Relaxed surfaces of ScHfFe6 (P-6m2)

Miller indices refer to the conventional cell with roughly a = 4.9 Å, c = 16.0 Å. A slab's termination, or an adsorbate's site, needn't be the most stable one. Unless it was free, the lattice is the bulk crystal's, which may come from another functional.

A (10-10) slab (54 Fe, 9 Hf and 9 Sc atoms, net moment 117.4 μB), relaxed in r2SCAN with the first 24 atoms held:
72
Lattice="4.9458 0 0 0 15.9157 0 0 0 26.4348" pbc="T T F"
Fe 2.473 0 11.79
Hf 2.473 4.558 11.79
Fe 0 5.974 11.783
Hf 2.473 7.958 11.79
Fe 0 9.942 11.783
Hf 2.473 11.358 11.79
Fe 1.242 1.992 12.5
Fe 3.704 1.992 12.5
Fe 1.242 13.923 12.5
Fe 3.704 13.923 12.5
Fe 0 0 13.217
Fe 0 3.981 13.217
Fe 0 7.958 13.217
Fe 0 11.935 13.217
Fe 1.242 5.974 13.935
Fe 3.704 5.974 13.935
Fe 1.242 9.942 13.935
Fe 3.704 9.942 13.935
Sc 2.473 0 14.645
Sc 2.473 3.396 14.645
Fe 2.473 7.958 14.645
Sc 2.473 12.519 14.645
Fe 0 1.992 14.652
Fe 0 13.923 14.652
Fe 0 0 7.504
Fe 2.473 6.145 7.498
Fe 2.473 9.771 7.498
Hf 0 4.624 7.565
Hf 0 11.292 7.565
Hf 0 7.958 7.822
Fe 1.199 2.025 8.19
Fe 3.747 2.025 8.19
Fe 1.199 13.89 8.19
Fe 3.747 13.89 8.19
Fe 2.473 0 8.819
Fe 2.473 4.017 8.885
Fe 2.473 11.899 8.885
Fe 2.473 7.958 9.012
Fe 1.223 5.955 9.654
Fe 3.723 5.955 9.654
Fe 1.223 9.961 9.654
Fe 3.723 9.961 9.654
Sc 0 0 10.328
Fe 2.473 1.988 10.321
Sc 0 3.394 10.347
Sc 0 12.521 10.347
Fe 2.473 13.927 10.321
Fe 0 7.958 10.419
Fe 0 0 16.042
Hf 0 4.552 16.079
Fe 2.473 5.973 16.072
Hf 0 7.958 16.067
Fe 2.473 9.943 16.072
Hf 0 11.363 16.079
Fe 1.214 2.016 16.827
Fe 3.732 2.016 16.827
Fe 1.214 13.9 16.827
Fe 3.732 13.9 16.827
Fe 2.473 0 17.434
Fe 2.473 3.977 17.537
Fe 2.473 11.939 17.537
Fe 2.473 7.958 17.559
Fe 1.195 5.973 18.166
Fe 3.751 5.973 18.166
Fe 1.195 9.943 18.166
Fe 3.751 9.943 18.166
Sc 0 0 18.705
Fe 2.473 1.89 18.898
Fe 0 7.958 18.883
Fe 2.473 14.025 18.898
Sc 0 3.484 18.996
Sc 0 12.432 18.996

A (0001) slab (18 Fe, 3 Hf and 3 Sc atoms, net moment 39.2 μB), relaxed in r2SCAN with the first 11 atoms held:
24
Lattice="4.9458 0 0 -2.4729 4.2832 0 0 0 28.9233" pbc="T T F"
Fe 0 0 11.481
Hf 2.473 1.428 12.058
Fe 0 1.434 13.474
Fe -1.231 3.566 13.474
Fe 1.231 3.566 13.474
Fe 0 0 15.458
Hf 2.473 1.428 15.458
Fe 0 2.855 15.458
Fe 0 1.434 17.442
Fe -1.231 3.566 17.442
Fe 1.231 3.566 17.442
Fe 0 0 7.315
Fe 2.473 1.428 7.487
Sc 0 2.855 7.941
Fe 1.239 0.715 9.465
Fe 3.707 0.715 9.465
Fe 2.473 2.853 9.465
Sc 0 2.855 10.973
Hf 2.473 1.428 18.84
Fe 0 0 19.46
Sc 0 2.855 20.041
Fe 1.252 0.723 21.4
Fe 3.694 0.723 21.4
Fe 2.473 2.838 21.4

A (10-11) slab (54 Fe, 9 Hf and 9 Sc atoms, net moment 118.5 μB), relaxed in r2SCAN with the first 24 atoms held:
72
Lattice="4.9458 0 0 2.4729 16.482 0 0 0 26.9131" pbc="T T F"
Hf 2.473 2.546 11.636
Fe 3.715 16.366 11.656
Fe 6.177 16.366 11.656
Fe 2.473 14.256 11.83
Fe 4.946 3.915 11.998
Sc 4.946 10.605 12.326
Hf 2.473 5.829 12.52
Fe 2.473 11.959 12.697
Fe 4.946 1.618 12.865
Fe 4.946 7.747 13.029
Sc 4.946 13.885 13.209
Hf 2.473 9.113 13.403
Fe 2.473 15.807 13.733
Fe 4.946 5.458 13.898
Sc 2.473 0.683 14.092
Fe 1.242 3.356 14.075
Fe 3.704 3.356 14.075
Fe 2.473 13.514 14.588
Fe 3.704 11.405 14.756
Fe 6.188 11.405 14.756
Fe 4.946 9.299 14.932
Fe 1.242 7.188 15.106
Fe 3.704 7.188 15.106
Fe 2.473 5.087 15.277
Fe 1.213 1.023 7.525
Fe 3.733 1.023 7.525
Hf 4.946 3.7 7.589
Fe 4.946 15.353 7.75
Fe 2.473 5.203 7.89
Sc 2.473 11.754 8.131
Fe 4.946 13.067 8.615
Fe 2.473 2.781 8.667
Hf 4.946 6.873 8.677
Fe 2.473 8.799 8.834
Sc 2.473 15.085 9.166
Hf 4.946 10.208 9.298
Fe 2.473 0.444 9.56
Fe 2.473 6.569 9.81
Fe 1.225 4.46 9.937
Fe 3.721 4.46 9.937
Sc 4.946 1.811 9.955
Fe 4.946 14.633 10.459
Fe 3.701 12.506 10.571
Fe 6.191 12.506 10.571
Fe 2.473 10.401 10.731
Fe 3.717 8.311 10.979
Fe 6.174 8.311 10.979
Fe 4.946 6.191 11.194
Hf 4.946 1.418 15.776
Fe 3.682 15.265 15.833
Fe 6.21 15.265 15.833
Fe 4.946 13.15 15.948
Fe 2.473 2.8 16.131
Sc 2.473 9.493 16.449
Hf 4.946 4.721 16.64
Fe 4.946 10.871 16.867
Fe 2.473 0.499 17.009
Fe 2.473 6.642 17.172
Sc 2.473 12.715 17.261
Hf 4.946 8.036 17.603
Fe 4.946 14.673 17.798
Fe 2.473 4.313 18.084
Fe 1.197 2.232 18.152
Fe 3.748 2.232 18.152
Sc 2.473 16.069 18.321
Fe 4.946 12.475 18.663
Fe 3.683 10.367 18.854
Fe 6.209 10.367 18.854
Fe 2.473 8.242 18.998
Fe 1.218 6.069 19.182
Fe 3.728 6.069 19.182
Fe 4.946 3.975 19.337

A (10-12) slab (54 Fe, 9 Hf and 9 Sc atoms, net moment 119.1 μB), relaxed in r2SCAN with the first 26 atoms held:
72
Lattice="4.9458 0 0 0 18.0746 0 0 0 26.3148" pbc="T T F"
Fe 0 7.007 11.272
Fe 2.473 16.045 11.272
Fe 1.231 0.064 11.584
Fe 3.715 0.064 11.584
Hf 2.473 10.678 11.626
Fe 2.473 13.61 11.59
Hf 0 2.66 12.174
Fe 2.473 6.331 12.529
Sc 0 15.368 12.529
Fe 2.473 3.91 12.84
Fe 1.242 8.414 12.843
Fe 3.704 8.414 12.843
Fe 2.473 1.475 13.158
Fe 0 10.509 13.156
Fe 1.242 12.6 13.467
Fe 3.704 12.6 13.467
Fe 2.473 17.119 13.479
Hf 0 5.654 13.786
Fe 2.473 14.691 13.786
Sc 0 0.284 14.138
Fe 1.231 2.89 14.734
Fe 3.715 2.89 14.734
Fe 2.473 7.404 14.721
Sc 2.473 10.347 14.691
Fe 2.473 4.977 15.043
Fe 0 14.015 15.043
Fe 0 0.01 7.584
Fe 1.266 2.123 7.837
Fe 3.68 2.123 7.837
Fe 0 15.669 7.882
Hf 0 12.747 8.012
Hf 2.473 4.708 8.466
Fe 0 8.306 8.805
Sc 2.473 17.515 8.892
Fe 0 5.965 9.123
Fe 1.222 10.454 9.091
Fe 3.724 10.454 9.091
Fe 0 3.537 9.351
Fe 2.473 12.484 9.353
Fe 0 1.091 9.696
Fe 1.23 14.593 9.658
Fe 3.716 14.593 9.658
Fe 0 16.708 9.999
Hf 2.473 7.741 10.127
Sc 2.473 2.339 10.38
Fe 1.254 4.913 10.948
Fe 3.692 4.913 10.948
Fe 0 9.423 10.927
Sc 0 12.387 10.948
Hf 0 8.659 15.4
Fe 0 11.59 15.395
Fe 1.261 16.109 15.407
Fe 3.685 16.109 15.407
Hf 2.473 0.589 15.933
Sc 2.473 13.292 16.205
Fe 0 4.33 16.284
Fe 0 1.883 16.601
Fe 1.231 6.424 16.631
Fe 3.715 6.424 16.631
Fe 2.473 8.533 16.924
Fe 0 17.518 16.962
Fe 1.217 10.569 17.239
Fe 3.729 10.569 17.239
Fe 0 15.067 17.184
Hf 2.473 3.486 17.364
Fe 0 12.706 17.528
Sc 2.473 16.33 18
Fe 1.272 0.91 18.44
Fe 3.674 0.91 18.44
Fe 0 5.322 18.406
Sc 0 8.296 18.424
Fe 0 3.02 18.709
